Relaxed structures: NaIrS2

In NaIrS2, every Na atom was replaced by Li, Rb or Ag. Each began in the structure of NaIrS2, and the atoms and the lattice relaxed within its symmetry.

NaIrS2 (R-3m), relaxed in HSE06 (our DFT code):
{"group": "R-3m", "cell": {"a": 3.63, "c": 18.659}, "sites": [["Ir", "3b", 0, 0, 0.5], ["Na", "3a", 0, 0, 0], ["S", "6c", 0, 0, 0.2284]]}

NaIrS2 (R-3m), relaxed in LDA (VASP):
{"group": "R-3m", "cell": {"a": 3.628, "c": 17.987}, "sites": [["Ir", "3b", 0, 0, 0.5], ["Na", "3a", 0, 0, 0], ["S", "6c", 0, 0, 0.2293]]}

NaIrS2 (R-3m), relaxed in vdW-DF3-opt1 (Quantum ESPRESSO):
{"group": "R-3m", "cell": {"a": 3.651, "c": 18.344}, "sites": [["Ir", "3b", 0, 0, 0.5], ["Na", "3a", 0, 0, 0], ["S", "6c", 0, 0, 0.2291]]}

LiIrS2 (R-3m), relaxed in HSE06 (our DFT code):
{"group": "R-3m", "cell": {"a": 3.586, "c": 17.248}, "sites": [["Ir", "3b", 0, 0, 0.5], ["Li", "3a", 0, 0, 0], ["S", "6c", 0, 0, 0.2354]]}

LiIrS2 (R-3m), relaxed in LDA (VASP):
{"group": "R-3m", "cell": {"a": 3.591, "c": 16.545}, "sites": [["Ir", "3b", 0, 0, 0.5], ["Li", "3a", 0, 0, 0], ["S", "6c", 0, 0, 0.2366]]}

LiIrS2 (R-3m), relaxed in vdW-DF3-opt1 (Quantum ESPRESSO):
{"group": "R-3m", "cell": {"a": 3.609, "c": 16.846}, "sites": [["Ir", "3b", 0, 0, 0.5], ["Li", "3a", 0, 0, 0], ["S", "6c", 0, 0, 0.2365]]}

RbIrS2 (R-3m), relaxed in HSE06 (our DFT code):
{"group": "R-3m", "cell": {"a": 3.714, "c": 21.03}, "sites": [["Ir", "3b", 0, 0, 0.5], ["Rb", "3a", 0, 0, 0], ["S", "6c", 0, 0, 0.2189]]}

RbIrS2 (R-3m), relaxed in LDA (VASP):
{"group": "R-3m", "cell": {"a": 3.709, "c": 20.157}, "sites": [["Ir", "3b", 0, 0, 0.5], ["Rb", "3a", 0, 0, 0], ["S", "6c", 0, 0, 0.2196]]}

RbIrS2 (R-3m), relaxed in vdW-DF3-opt1 (Quantum ESPRESSO):
{"group": "R-3m", "cell": {"a": 3.732, "c": 20.535}, "sites": [["Ir", "3b", 0, 0, 0.5], ["Rb", "3a", 0, 0, 0], ["S", "6c", 0, 0, 0.2196]]}

AgIrS2 (R-3m), unstable to distortion according to a learned potential, relaxed in HSE06 (our DFT code):
{"group": "R-3m", "cell": {"a": 3.54, "c": 19.455}, "sites": [["Ag", "3a", 0, 0, 0], ["Ir", "3b", 0, 0, 0.5], ["S", "6c", 0, 0, 0.2292]]}

AgIrS2 (R-3m), unstable to distortion according to a learned potential, relaxed in PBEsol (Quantum ESPRESSO):
{"group": "R-3m", "cell": {"a": 3.506, "c": 18.999}, "sites": [["Ag", "3a", 0, 0, 0], ["Ir", "3b", 0, 0, 0.5], ["S", "6c", 0, 0, 0.2316]]}

AgIrS2 (R-3m), unstable to distortion according to a learned potential, relaxed in r2SCAN (our DFT code):
{"group": "R-3m", "cell": {"a": 3.546, "c": 19.273}, "sites": [["Ag", "3a", 0, 0, 0], ["Ir", "3b", 0, 0, 0.5], ["S", "6c", 0, 0, 0.2306]]}

AgIrS2 (R-3m), unstable to distortion according to a learned potential, relaxed in LDA (VASP):
{"group": "R-3m", "cell": {"a": 3.5, "c": 18.617}, "sites": [["Ag", "3a", 0, 0, 0], ["Ir", "3b", 0, 0, 0.5], ["S", "6c", 0, 0, 0.2331]]}

AgIrS2 (R-3m), unstable to distortion according to a learned potential, relaxed in vdW-DF3-opt1 (Quantum ESPRESSO):
{"group": "R-3m", "cell": {"a": 3.521, "c": 19.147}, "sites": [["Ag", "3a", 0, 0, 0], ["Ir", "3b", 0, 0, 0.5], ["S", "6c", 0, 0, 0.2317]]}

AgIrS2 (R-3m), held on the lattice of NaIrS2, relaxed in HSE06 (our DFT code):
{"group": "R-3m", "cell": {"a": 3.63, "c": 18.659}, "sites": [["Ag", "3a", 0, 0, 0], ["Ir", "3b", 0, 0, 0.5], ["S", "6c", 0, 0, 0.2292]]}

AgIrS2 (R-3m), held on the lattice of NaIrS2, relaxed in PBEsol (Quantum ESPRESSO):
{"group": "R-3m", "cell": {"a": 3.64, "c": 18.357}, "sites": [["Ag", "3a", 0, 0, 0], ["Ir", "3b", 0, 0, 0.5], ["S", "6c", 0, 0, 0.2302]]}

AgIrS2 (R-3m), held on the lattice of NaIrS2, relaxed in r2SCAN (our DFT code):
{"group": "R-3m", "cell": {"a": 3.645, "c": 18.515}, "sites": [["Ag", "3a", 0, 0, 0], ["Ir", "3b", 0, 0, 0.5], ["S", "6c", 0, 0, 0.2305]]}

AgIrS2 (R-3m), held on the lattice of NaIrS2, relaxed in LDA (VASP):
{"group": "R-3m", "cell": {"a": 3.628, "c": 17.988}, "sites": [["Ag", "3a", 0, 0, 0], ["Ir", "3b", 0, 0, 0.5], ["S", "6c", 0, 0, 0.2318]]}

AgIrS2 (R-3m), held on the lattice of NaIrS2, relaxed in vdW-DF3-opt1 (Quantum ESPRESSO):
{"group": "R-3m", "cell": {"a": 3.651, "c": 18.345}, "sites": [["Ag", "3a", 0, 0, 0], ["Ir", "3b", 0, 0, 0.5], ["S", "6c", 0, 0, 0.231]]}
